Relaxed structures from a DFT study of N on O's site in amorphous In-Ga oxide (In:Ga = 3:1)

They can include metastable forms and reference structures, such as a clean host or a free molecule. Learned potentials proposed many of the starting structures, and made any amorphous part.

A periodic cell (Ga18In54NO107, charge +1), relaxed in r2SCAN:
180
Lattice="13.2113 0 0 0 13.2113 0 0 0 13.2113" pbc="T T T"
In 10.952 6.927 0
In 5.146 2.661 0.133
O 12.393 11.543 0.053
In 6.296 7.553 0.214
O 1.849 12.048 0.237
O 11.661 1.137 0.457
O 1.044 1.48 0.616
O 12.153 8.76 0.572
O 3.127 3.555 0.684
O 9.577 3.592 0.658
In 8.484 9.983 0.664
In 5.446 11.154 0.689
In 7.818 0.447 0.786
O 7.698 6.056 0.92
O 12.233 5.515 1.17
O 1.617 6.93 1.152
In 0.676 10.512 1.155
In 2.771 0.38 1.272
In 3.283 8.252 1.35
O 5.842 4.097 1.44
In 10.982 12.251 1.433
O 7.306 11.699 1.501
Ga 12.907 1.766 1.873
O 5.05 7.101 1.939
O 7.548 8.445 1.866
O 6.63 1.609 2.048
O 10.194 7.133 1.986
O 4.695 9.751 1.981
O 4.471 12.509 2.058
O 9.357 0.143 2.229
Ga 0.35 6.212 2.249
In 10.712 4.625 2.301
O 9.736 10.531 2.289
Ga 2.687 3.42 2.437
Ga 5.057 5.373 2.538
Ga 8.458 6.713 2.507
In 11.195 8.969 2.611
O 2.098 9.829 2.602
O 12.425 10.705 2.652
O 3.626 1.784 2.849
O 11.663 2.837 2.777
O 12.239 0.275 2.87
In 7.263 3.396 3.013
O 1.11 2.578 3.103
O 8.836 4.859 3.138
O 3.398 4.93 3.174
O 12.858 7.702 3.207
O 1.819 12.652 3.241
In 6.123 8.864 3.326
Ga 8.611 11.781 3.365
In 5.452 0.596 3.51
In 3.486 11.213 3.477
O 0.794 5.277 3.769
In 10.53 1.188 3.861
O 6.226 4.99 3.915
In 13.129 12.021 4.069
O 3.042 7.812 4.244
In 1.202 8.756 4.178
O 8.803 2.378 4.274
O 8.236 7.291 4.26
O 7.204 12.749 4.338
In 2.341 1.119 4.422
O 11.306 5.023 4.454
O 7.983 10.14 4.47
O 10.048 12.348 4.476
In 13.02 3.567 4.599
O 5.052 10.409 4.61
O 10.79 8.662 4.699
O 5.991 2.227 4.822
In 2.502 5.882 4.95
O 5.705 7.673 4.932
In 11.974 6.926 5.052
Ga 9.011 8.707 5.129
O 3.951 13.091 5.062
O 0.796 10.484 5.19
O 11.445 2.394 5.512
In 9.746 3.931 5.453
In 6.921 6.14 5.522
O 3.12 3.949 5.713
In 7.685 1.238 5.768
O 1.142 1.964 5.831
O 0.727 7.365 5.772
Ga 4.828 3.189 5.896
In 4.281 8.769 5.859
In 6.757 11.157 5.889
O 12.442 12.708 5.925
O 8.777 5.532 6.506
In 10.309 12.097 6.486
O 0.513 4.431 6.59
O 5.835 4.538 6.626
O 9.39 0.646 6.859
O 3.36 6.96 6.914
O 6.329 13.068 6.902
O 8.483 2.921 7.016
O 11.409 6.419 7.011
O 8.929 8.394 6.985
In 12.697 1.292 7.07
Ga 1.969 3.263 7.135
O 5.942 9.653 7.145
In 0.356 11.125 7.093
O 4.122 1.994 7.213
O 2.621 11.303 7.2
N 3.081 9.876 7.285
In 4.189 13.043 7.313
In 1.653 8.13 7.515
O 8.435 11.259 7.46
O 6.497 6.739 7.741
Ga 9.746 6.846 7.716
Ga 12.761 5.429 7.772
O 11.376 10.957 7.815
In 4.629 5.698 8.014
In 7.643 4.509 8.132
Ga 9.569 1.865 8.324
Ga 6.696 8.448 8.293
O 0.248 9.401 8.318
O 0.32 12.827 8.376
O 11.391 1.962 8.54
O 1.023 2.197 8.452
O 3.001 4.237 8.518
In 9.656 9.849 8.569
O 0.689 6.6 8.71
Ga 4.169 10.127 8.819
In 7.209 12.638 8.761
O 5.029 11.766 8.994
O 5.884 4.244 9.226
O 11.982 4.638 9.201
O 8.943 5.934 9.182
O 10.51 7.974 9.231
In 4.384 2.645 9.272
O 8.775 0.638 9.548
O 3.357 0.693 9.513
Ga 1.515 0.475 9.572
O 8.799 3.243 9.602
O 5.316 8.841 9.647
O 7.91 9.011 9.616
O 6.013 1.252 9.731
In 12.563 8.05 9.754
In 12.427 11.486 9.804
In 12.809 2.853 10.033
In 2.049 5.488 10.047
O 4.118 6.316 10.052
O 3.035 9.625 10.242
In 10.258 4.596 10.322
O 10.343 10.764 10.333
O 7.44 11.918 10.72
O 1.181 12.137 10.716
In 8.752 7.427 10.798
In 7.614 2.013 10.929
Ga 3.683 7.975 10.933
In 6.409 10.176 10.854
O 11.662 13.086 10.932
O 0.886 1.484 11.048
O 12.84 9.718 11.003
In 4.841 0.123 11.12
O 1.078 4.094 11.114
In 5.629 5.122 11.097
O 1.929 7.279 11.067
In 9.603 12.603 11.104
O 4.267 3.454 11.346
O 11.237 3.129 11.441
O 6.842 6.759 11.519
O 12.263 6.944 11.562
In 2.453 10.892 11.752
O 9.58 5.731 11.977
O 4.628 11.418 11.97
O 7.09 3.797 12.062
In 2.199 2.757 12.23
In 11.173 10.016 12.22
In 0.029 0.067 12.374
O 9.055 1.162 12.364
O 6.346 1.028 12.5
O 9.573 8.549 12.47
In 0.671 7.724 12.627
O 4.345 7.94 12.644
O 3.656 1.125 12.669
O 6.691 9.636 12.808
Ga 10.49 2.285 12.858
O 9.694 11.498 12.961
Ga 8.329 4.741 13.058
O 1.914 9.353 13.108

A periodic cell (Ga18In54NO107, charge +1), relaxed in HSE06:
180
Lattice="13.2113 0 0 0 13.2113 0 0 0 13.2113" pbc="T T T"
In 5.099 2.739 0.1
O 12.409 11.558 0.057
In 6.288 7.563 0.195
O 1.926 11.998 0.314
O 11.647 1.147 0.467
O 1.034 1.439 0.635
O 9.58 3.6 0.635
O 12.152 8.777 0.555
O 3.06 3.586 0.699
In 8.462 10.005 0.674
In 5.429 11.168 0.653
In 7.811 0.476 0.817
O 7.685 6.086 0.899
O 1.596 6.922 1.133
O 12.194 5.54 1.183
In 0.673 10.51 1.157
In 2.78 0.381 1.292
In 3.249 8.246 1.284
O 5.836 4.086 1.444
O 7.276 11.731 1.369
In 10.982 12.239 1.432
Ga 12.906 1.74 1.89
O 5.016 7.093 1.922
O 10.164 7.209 1.949
O 7.495 8.471 1.871
O 4.646 9.749 1.906
O 6.693 1.615 2.129
O 4.486 12.511 2.074
Ga 0.339 6.208 2.245
O 9.369 0.115 2.254
In 10.712 4.595 2.293
O 9.724 10.538 2.294
Ga 2.671 3.412 2.458
Ga 5.062 5.362 2.541
Ga 8.456 6.738 2.492
In 11.203 8.974 2.609
O 2.074 9.79 2.6
O 12.407 10.715 2.631
O 11.667 2.826 2.777
O 12.244 0.259 2.882
O 3.606 1.767 2.853
In 7.292 3.414 3.018
O 1.103 2.55 3.125
O 8.842 4.884 3.062
O 3.426 4.896 3.206
O 12.861 7.687 3.208
In 5.994 8.776 3.264
O 1.821 12.595 3.311
In 3.495 11.167 3.407
Ga 8.702 11.776 3.443
In 5.474 0.597 3.519
O 0.824 5.239 3.732
In 10.551 1.198 3.863
O 6.26 4.999 3.896
In 13.1 11.991 4.092
In 1.198 8.731 4.187
O 8.842 2.41 4.293
O 8.225 7.298 4.252
O 3.032 7.81 4.28
O 7.243 12.74 4.333
In 2.336 1.087 4.423
O 11.309 5.008 4.454
O 8.101 10.194 4.532
O 10.124 12.379 4.523
In 13.031 3.565 4.604
O 5.048 10.368 4.553
O 10.795 8.62 4.677
O 6.002 2.208 4.857
In 2.515 5.866 4.945
O 5.679 7.635 4.912
In 11.967 6.911 5.05
O 3.986 13.115 5.05
Ga 9.026 8.693 5.128
O 0.622 10.391 5.203
O 11.479 2.389 5.516
In 9.797 3.91 5.51
In 6.93 6.137 5.515
O 3.139 3.941 5.75
In 7.719 1.244 5.758
O 0.728 7.291 5.751
O 1.183 1.941 5.853
Ga 4.837 3.16 5.936
In 4.301 8.76 5.866
In 6.811 11.147 5.876
O 12.488 12.704 5.965
O 8.777 5.518 6.499
In 10.333 12.116 6.534
O 0.499 4.396 6.604
O 5.85 4.529 6.623
O 9.392 0.647 6.878
O 3.361 6.925 6.904
O 6.394 13.064 6.877
O 8.519 2.92 7.032
O 11.403 6.39 7.003
O 8.957 8.388 6.981
In 12.739 1.279 7.088
Ga 1.97 3.257 7.149
O 5.988 9.644 7.072
In 0.372 11.099 7.115
O 2.612 11.227 7.074
In 4.251 13.019 7.191
O 4.15 1.95 7.254
N 3.07 9.838 7.262
In 1.652 8.08 7.471
O 8.463 11.269 7.492
O 6.484 6.752 7.72
Ga 9.752 6.844 7.717
Ga 12.759 5.418 7.777
O 11.394 10.972 7.851
In 4.636 5.687 7.997
In 7.652 4.499 8.123
Ga 9.581 1.853 8.348
Ga 6.69 8.461 8.266
O 0.262 9.34 8.272
O 0.366 12.8 8.419
O 11.408 1.935 8.538
O 1.026 2.189 8.471
O 3.018 4.224 8.53
In 9.66 9.849 8.575
O 0.691 6.579 8.711
Ga 4.117 10.164 8.813
O 4.936 11.821 8.846
In 7.197 12.662 8.758
O 5.888 4.249 9.212
O 11.958 4.627 9.195
O 8.944 5.93 9.176
O 10.515 7.976 9.222
In 4.386 2.643 9.299
Ga 1.518 0.496 9.634
O 8.761 0.64 9.569
O 8.802 3.238 9.607
O 5.318 8.915 9.595
O 7.91 8.987 9.598
O 3.335 0.801 9.719
In 12.565 8.07 9.731
O 6.019 1.258 9.769
In 12.393 11.537 9.813
In 12.799 2.867 10.028
In 2.066 5.487 10.038
O 4.122 6.343 10.027
In 10.244 4.594 10.324
O 3.044 9.65 10.27
O 10.299 10.78 10.336
O 7.392 11.91 10.688
In 8.759 7.428 10.79
In 6.449 10.139 10.843
O 1.164 12.174 10.796
In 7.611 2.033 10.948
Ga 3.654 7.98 10.927
O 12.793 9.761 10.944
O 11.616 13.091 10.952
O 0.823 1.511 11.082
O 1.099 4.093 11.094
In 5.651 5.151 11.062
O 1.924 7.265 11.066
In 9.566 12.595 11.118
In 4.832 0.195 11.191
O 11.221 3.127 11.431
O 4.289 3.512 11.371
O 6.839 6.787 11.5
O 12.253 6.991 11.555
In 2.457 10.92 11.775
O 7.118 3.846 12.029
O 9.591 5.75 11.967
O 4.619 11.47 11.955
In 11.167 10.024 12.207
In 2.161 2.758 12.252
In 13.191 0.087 12.382
O 9.036 1.153 12.381
O 6.332 1.112 12.539
O 9.565 8.566 12.452
In 0.659 7.714 12.617
O 4.339 7.93 12.625
O 3.646 1.182 12.727
Ga 10.479 2.281 12.847
O 6.685 9.623 12.789
O 9.713 11.479 12.963
Ga 8.339 4.767 13.054
O 1.881 9.349 13.082
In 10.94 6.962 13.205

A periodic cell (Ga18In54NO107, net moment 1 μB), relaxed in r2SCAN:
180
Lattice="13.2113 0 0 0 13.2113 0 0 0 13.2113" pbc="T T T"
In 5.111 2.679 0.082
In 6.259 7.628 0.196
O 12.385 11.519 0.227
O 1.79 12.07 0.265
O 11.637 1.139 0.44
O 1.029 1.478 0.612
O 3.089 3.624 0.613
O 9.563 3.611 0.643
O 12.154 8.774 0.59
In 8.502 9.99 0.64
In 7.792 0.44 0.757
In 5.447 11.144 0.771
O 7.659 6.062 0.914
O 1.623 6.918 1.126
O 12.251 5.473 1.155
In 0.711 10.498 1.241
In 2.777 0.361 1.293
In 10.88 12.398 1.34
O 5.879 4.034 1.411
In 3.305 8.241 1.368
O 7.339 11.692 1.558
O 5.031 7.009 1.836
O 7.603 8.456 1.844
Ga 12.899 1.739 1.872
O 4.856 9.594 1.904
O 10.204 7.083 1.973
O 6.644 1.564 2.069
Ga 0.364 6.199 2.236
O 4.422 12.437 2.16
O 9.303 0.199 2.257
In 10.712 4.618 2.286
O 9.841 10.586 2.258
Ga 2.67 3.433 2.352
Ga 5.099 5.329 2.48
Ga 8.453 6.713 2.476
In 11.211 8.956 2.585
O 2.249 9.876 2.579
O 12.209 0.209 2.848
O 3.647 1.824 2.776
O 11.647 2.802 2.774
In 7.282 3.357 2.998
O 12.778 10.368 3.039
O 1.098 2.623 3.07
O 8.832 4.849 3.136
O 3.423 4.908 3.105
O 12.833 7.636 3.175
O 1.784 12.818 3.213
In 6.213 8.93 3.345
Ga 8.612 11.789 3.354
In 5.457 0.566 3.494
O 0.796 5.283 3.791
In 3.325 11.319 3.752
In 10.527 1.176 3.892
O 6.203 4.917 3.907
In 1.103 8.909 4.113
In 13.208 12.069 4.114
O 8.183 7.293 4.234
O 2.893 7.808 4.209
O 8.798 2.367 4.28
In 2.361 1.292 4.391
O 11.294 4.999 4.436
O 7.957 10.123 4.424
O 7.199 12.726 4.375
O 10.047 12.336 4.486
In 13.005 3.569 4.606
O 10.743 8.65 4.639
O 5.005 10.403 4.629
O 5.997 2.168 4.834
In 2.575 5.809 4.84
O 5.618 7.588 4.781
In 11.919 6.928 5.015
O 3.907 13.168 5.042
Ga 8.991 8.691 5.113
O 1.499 10.777 5.178
In 9.716 3.942 5.434
O 11.445 2.373 5.517
In 6.874 6.133 5.495
O 3.08 3.751 5.576
In 7.7 1.203 5.778
O 1.074 1.957 5.816
O 0.467 7.736 5.76
In 4.248 8.671 5.762
Ga 4.843 3.183 5.856
In 6.749 11.142 5.91
O 12.54 12.575 5.983
O 8.718 5.524 6.488
In 10.347 12.047 6.494
O 0.513 4.463 6.578
O 5.824 4.531 6.6
O 3.203 6.632 6.733
O 9.446 0.634 6.817
O 6.301 13.057 6.95
O 8.483 2.9 7.006
O 11.336 6.333 6.963
O 8.966 8.394 6.95
In 12.699 1.232 7.075
Ga 1.945 3.268 7.127
O 5.938 9.634 7.076
In 4.214 0.01 7.229
In 0.916 11.219 7.151
O 4.183 2.075 7.258
N 3.197 9.262 7.44
O 8.389 11.281 7.448
In 1.553 7.982 7.472
O 6.397 6.781 7.684
Ga 9.716 6.849 7.71
Ga 12.686 5.385 7.761
O 2.904 11.773 7.813
O 11.265 10.906 7.872
In 4.585 5.674 7.976
In 7.63 4.491 8.115
Ga 9.581 1.847 8.297
O 0.349 9.549 8.326
O 1.026 2.181 8.433
Ga 6.511 8.468 8.351
O 0.314 12.825 8.403
O 11.401 1.908 8.544
O 2.969 4.221 8.505
In 9.573 9.839 8.58
O 0.58 6.586 8.707
Ga 3.934 10.378 8.799
In 7.207 12.617 8.814
O 5.877 4.269 9.212
O 11.929 4.587 9.181
O 8.896 5.945 9.17
O 10.506 7.954 9.223
In 4.392 2.676 9.319
O 5.238 11.649 9.35
O 8.796 0.639 9.522
Ga 1.55 0.442 9.594
O 3.374 0.792 9.648
O 8.805 3.24 9.574
O 7.828 9.009 9.593
O 6.036 1.268 9.736
O 5.192 8.857 9.671
In 12.417 11.405 9.702
In 12.557 8.102 9.751
In 12.799 2.832 10.014
In 2.045 5.506 10.042
O 4.096 6.313 10.004
In 10.222 4.608 10.32
O 2.983 9.742 10.277
O 10.326 10.683 10.37
O 1.186 12.136 10.739
In 8.729 7.473 10.796
Ga 3.717 8.055 10.832
In 6.287 10.28 10.823
O 7.534 11.932 10.791
In 7.632 2.014 10.917
O 0.844 1.47 11.046
O 1.924 7.353 10.958
O 12.858 9.725 11.027
O 11.68 12.953 10.964
In 4.851 0.111 11.124
O 1.074 4.089 11.076
In 5.627 5.167 11.079
In 9.606 12.567 11.067
O 11.22 3.131 11.424
O 4.277 3.498 11.355
O 6.842 6.778 11.528
O 12.295 6.957 11.561
In 2.458 10.921 11.826
O 7.11 3.822 12.011
O 9.577 5.758 11.967
O 4.594 11.474 12.107
In 2.161 2.73 12.212
In 11.197 10.043 12.247
In 0.046 0.002 12.373
O 9.057 1.158 12.359
O 6.338 1.049 12.496
O 9.6 8.553 12.479
In 0.719 7.738 12.592
O 4.312 7.97 12.579
O 3.646 1.14 12.697
Ga 10.47 2.304 12.844
O 6.713 9.685 12.764
Ga 8.31 4.771 13.042
O 9.684 11.532 12.956
O 1.902 9.363 13.145
In 10.98 6.924 13.2

A periodic cell (Ga18In54NO107, net moment 1 μB), relaxed in HSE06:
180
Lattice="13.2113 0 0 0 13.2113 0 0 0 13.2113" pbc="T T T"
In 5.067 2.721 0.048
In 6.257 7.633 0.19
O 12.39 11.525 0.238
O 1.805 12.053 0.288
O 11.626 1.135 0.444
O 1.017 1.453 0.623
O 3.041 3.633 0.613
O 9.583 3.625 0.613
O 12.148 8.795 0.584
In 8.5 9.993 0.638
In 7.775 0.463 0.779
In 5.449 11.14 0.776
O 7.654 6.068 0.899
O 1.622 6.93 1.132
O 12.241 5.499 1.166
In 0.71 10.492 1.244
In 2.777 0.352 1.296
In 3.311 8.25 1.328
In 10.874 12.392 1.335
O 5.864 4.003 1.408
O 7.332 11.709 1.522
O 5 6.984 1.79
O 7.583 8.465 1.837
Ga 12.89 1.718 1.88
O 10.193 7.128 1.941
O 4.86 9.589 1.9
O 6.692 1.561 2.141
Ga 0.362 6.209 2.243
O 4.424 12.436 2.171
O 9.308 0.185 2.26
In 10.723 4.601 2.27
O 9.831 10.591 2.264
Ga 2.662 3.424 2.358
Ga 5.101 5.319 2.461
Ga 8.459 6.717 2.457
In 11.217 8.963 2.578
O 2.247 9.854 2.581
O 3.624 1.81 2.773
O 11.645 2.794 2.768
O 12.199 0.197 2.858
In 7.302 3.373 2.992
O 12.785 10.369 3.039
O 1.089 2.616 3.078
O 3.446 4.875 3.127
O 8.849 4.852 3.079
O 12.836 7.639 3.182
O 1.776 12.802 3.23
In 6.214 8.948 3.346
Ga 8.627 11.797 3.366
In 5.456 0.571 3.503
In 3.319 11.309 3.737
O 0.817 5.271 3.781
In 10.528 1.18 3.887
O 6.235 4.936 3.873
In 1.107 8.9 4.122
In 13.202 12.057 4.126
O 8.184 7.285 4.218
O 8.812 2.385 4.29
O 2.884 7.805 4.272
In 2.342 1.28 4.382
O 11.296 4.996 4.433
O 7.955 10.119 4.427
O 7.201 12.717 4.384
O 10.042 12.356 4.51
In 13.006 3.574 4.609
O 10.734 8.633 4.616
O 4.989 10.405 4.631
In 2.591 5.793 4.838
O 5.633 7.608 4.778
O 5.991 2.149 4.867
In 11.906 6.93 5.014
O 3.9 13.178 5.024
Ga 8.988 8.678 5.1
O 1.492 10.766 5.188
O 11.453 2.373 5.506
In 9.741 3.93 5.454
In 6.871 6.134 5.479
O 3.085 3.732 5.605
In 7.707 1.205 5.771
O 1.08 1.952 5.818
O 0.441 7.738 5.756
In 4.261 8.68 5.764
Ga 4.841 3.161 5.891
In 6.773 11.138 5.92
O 12.548 12.578 5.99
O 8.709 5.514 6.472
In 10.344 12.062 6.509
O 0.495 4.45 6.592
O 5.821 4.536 6.581
O 3.182 6.584 6.739
O 9.419 0.625 6.834
O 8.985 8.393 6.936
O 8.504 2.9 7.007
O 11.328 6.315 6.956
O 6.309 13.04 6.957
In 12.716 1.224 7.076
Ga 1.933 3.274 7.136
O 5.947 9.641 7.072
In 0.945 11.207 7.168
In 4.23 13.207 7.169
O 4.211 2.045 7.291
In 1.557 7.952 7.442
N 3.22 9.215 7.464
O 8.393 11.28 7.46
O 6.376 6.792 7.665
Ga 9.718 6.852 7.706
Ga 12.682 5.391 7.772
O 2.942 11.771 7.792
O 11.255 10.922 7.883
In 4.587 5.663 7.964
In 7.639 4.484 8.098
Ga 9.579 1.837 8.308
Ga 6.502 8.469 8.348
O 0.367 9.518 8.28
O 1.018 2.172 8.436
O 0.338 12.806 8.416
O 11.405 1.887 8.529
O 2.977 4.205 8.515
In 9.571 9.839 8.58
O 0.58 6.588 8.713
Ga 3.942 10.382 8.803
In 7.198 12.616 8.827
O 5.886 4.262 9.185
O 11.915 4.58 9.18
O 8.898 5.943 9.158
O 10.513 7.96 9.209
In 4.393 2.668 9.336
O 5.25 11.635 9.368
O 8.781 0.64 9.537
Ga 1.546 0.45 9.625
O 8.802 3.234 9.569
O 7.83 8.994 9.58
O 3.357 0.822 9.728
In 12.558 8.13 9.728
O 5.201 8.863 9.678
In 12.375 11.446 9.695
O 6.03 1.266 9.776
In 12.789 2.836 10.005
In 2.066 5.501 10.041
O 4.111 6.312 9.99
In 10.209 4.599 10.312
O 2.999 9.755 10.29
O 10.295 10.697 10.364
In 8.729 7.476 10.789
Ga 3.727 8.058 10.825
In 6.29 10.284 10.825
O 7.528 11.93 10.793
O 1.186 12.155 10.776
In 7.629 2.02 10.929
In 5.661 5.172 11.04
O 1.954 7.33 10.973
O 12.821 9.769 10.969
O 11.654 12.947 10.984
O 0.801 1.477 11.06
O 1.093 4.077 11.053
In 9.582 12.559 11.081
In 4.845 0.132 11.159
O 11.204 3.118 11.404
O 4.304 3.532 11.355
O 6.849 6.781 11.528
O 12.309 7.013 11.563
In 2.46 10.93 11.833
O 9.598 5.775 11.947
O 7.147 3.85 11.978
O 4.587 11.505 12.132
In 2.116 2.72 12.231
In 11.198 10.049 12.232
O 9.04 1.151 12.373
In 0.032 13.203 12.379
O 6.323 1.094 12.531
O 9.602 8.563 12.46
In 0.741 7.719 12.59
O 4.323 8.01 12.57
O 3.627 1.169 12.715
Ga 10.467 2.295 12.831
O 6.716 9.688 12.758
Ga 8.331 4.792 13.026
O 9.7 11.51 12.958
O 1.881 9.366 13.132
In 10.985 6.954 13.19

A periodic cell (Ga18In54NO107, charge -1), relaxed in r2SCAN:
180
Lattice="13.2113 0 0 0 13.2113 0 0 0 13.2113" pbc="T T T"
In 10.996 6.935 0.011
In 5.127 2.67 0.132
In 6.293 7.598 0.216
O 12.376 11.529 0.234
O 1.777 12.057 0.162
O 11.629 1.135 0.402
O 3.064 3.586 0.507
O 1.012 1.435 0.572
O 9.599 3.607 0.643
O 12.175 8.788 0.614
In 8.509 9.977 0.625
In 7.806 0.452 0.708
In 5.424 11.127 0.762
O 7.707 6.061 0.895
O 12.252 5.501 1.199
O 1.613 6.955 1.161
In 0.709 10.519 1.237
In 2.723 0.336 1.284
In 10.858 12.421 1.33
O 5.885 4.094 1.398
In 3.301 8.243 1.414
O 7.32 11.696 1.524
Ga 12.877 1.729 1.825
O 7.585 8.458 1.842
O 5.087 7.061 1.948
O 6.616 1.613 1.984
O 10.206 7.134 1.978
O 4.812 9.633 1.963
O 4.399 12.437 2.132
O 9.266 0.206 2.213
Ga 2.65 3.458 2.244
O 9.814 10.583 2.234
In 10.726 4.586 2.302
Ga 0.355 6.249 2.276
Ga 5.082 5.336 2.501
Ga 8.47 6.726 2.466
In 11.207 8.993 2.609
O 2.215 9.905 2.608
O 3.643 1.861 2.738
O 12.194 0.192 2.795
O 11.667 2.781 2.812
O 1.093 2.677 3.005
In 7.298 3.365 2.984
O 3.374 4.941 3.045
O 8.828 4.857 3.125
O 12.768 10.408 3.061
O 12.842 7.694 3.218
O 1.765 12.838 3.177
Ga 8.505 11.826 3.265
In 5.431 0.609 3.415
In 6.159 8.855 3.362
In 3.33 11.336 3.724
O 0.782 5.351 3.845
O 6.163 4.889 3.938
In 10.637 1.101 4.066
O 8.837 2.346 4.242
O 8.128 7.29 4.214
O 2.871 7.849 4.23
In 1.082 8.989 4.182
In 13.192 12.114 4.154
In 2.325 1.345 4.317
O 7.097 12.727 4.309
O 11.291 5.07 4.401
O 7.875 10.082 4.421
O 9.851 12.312 4.455
In 13.003 3.614 4.596
O 10.704 8.645 4.657
O 4.957 10.415 4.684
O 5.99 2.177 4.802
In 2.585 5.846 4.85
O 5.593 7.638 4.917
O 3.886 13.208 4.95
In 11.955 6.965 5.048
Ga 8.949 8.683 5.104
O 1.426 10.929 5.211
In 9.727 3.953 5.412
In 6.863 6.137 5.504
O 11.41 2.549 5.577
O 3.103 3.813 5.566
O 12.091 13.041 5.616
In 7.708 1.193 5.704
O 1.058 2.017 5.752
Ga 4.866 3.241 5.813
O 0.475 7.83 5.843
In 4.16 8.718 5.858
In 6.707 11.105 5.896
In 10.279 12.027 6.435
O 8.733 5.528 6.469
O 0.56 4.5 6.59
O 5.832 4.558 6.609
O 9.42 0.633 6.777
O 3.239 6.723 6.766
O 6.333 13.045 6.899
In 4.296 0.106 7.027
O 8.455 2.893 6.971
O 11.36 6.329 6.976
O 8.891 8.356 6.952
In 12.697 1.228 7.055
Ga 1.969 3.276 7.111
O 4.226 2.149 7.245
O 5.845 9.652 7.203
In 1.407 11.106 7.334
N 3.012 9.632 7.369
O 8.323 11.246 7.433
In 1.612 8.046 7.568
O 6.443 6.749 7.708
Ga 9.723 6.827 7.699
O 11.21 10.832 7.735
Ga 12.729 5.403 7.778
In 4.596 5.688 7.997
O 2.761 12.569 8.043
In 7.646 4.481 8.097
O 0.207 12.691 8.197
Ga 9.578 1.837 8.255
Ga 6.613 8.428 8.342
O 1.069 2.105 8.368
O 0.298 9.547 8.448
O 11.399 1.896 8.531
O 2.985 4.238 8.494
In 9.576 9.82 8.541
O 0.621 6.596 8.739
Ga 4.171 10.111 8.782
In 7.184 12.599 8.801
O 5.91 4.275 9.214
O 11.983 4.569 9.184
O 8.916 5.919 9.163
O 10.508 7.926 9.214
In 4.442 2.695 9.319
O 5.235 11.573 9.343
Ga 1.662 0.36 9.386
O 8.807 0.61 9.479
O 8.828 3.22 9.538
O 7.875 9.001 9.604
In 12.448 11.316 9.571
O 6.051 1.209 9.685
O 5.28 8.757 9.692
In 12.547 8.084 9.788
In 12.817 2.769 9.99
O 4.115 6.278 10.037
O 3.287 1.124 10.096
In 2.049 5.471 10.072
In 10.252 4.587 10.294
O 3.073 9.626 10.27
O 10.382 10.631 10.315
O 1.242 12.063 10.551
In 8.777 7.458 10.793
In 6.316 10.269 10.835
O 7.57 11.902 10.767
In 7.651 1.994 10.874
Ga 3.734 7.968 10.913
O 11.709 12.845 10.901
O 0.799 1.36 10.954
O 1.139 3.969 11.018
In 9.639 12.535 11.011
In 5.688 5.147 11.101
O 1.956 7.277 11.054
O 12.914 9.68 11.108
In 4.851 0.126 11.155
O 11.234 3.118 11.4
O 4.395 3.487 11.386
O 6.88 6.781 11.53
O 12.308 6.929 11.585
In 2.449 10.879 11.736
In 2.27 2.547 12.044
O 7.2 3.814 11.986
O 9.627 5.754 11.952
O 4.603 11.454 12.082
In 11.22 10.066 12.239
O 9.083 1.146 12.305
In 0.051 13.163 12.296
O 6.375 1.06 12.448
O 9.623 8.557 12.474
In 0.707 7.792 12.612
O 4.339 7.888 12.652
O 3.735 1.092 12.818
Ga 10.475 2.3 12.816
O 6.701 9.668 12.776
O 9.684 11.521 12.918
Ga 8.368 4.77 13.025
O 1.954 9.377 13.162
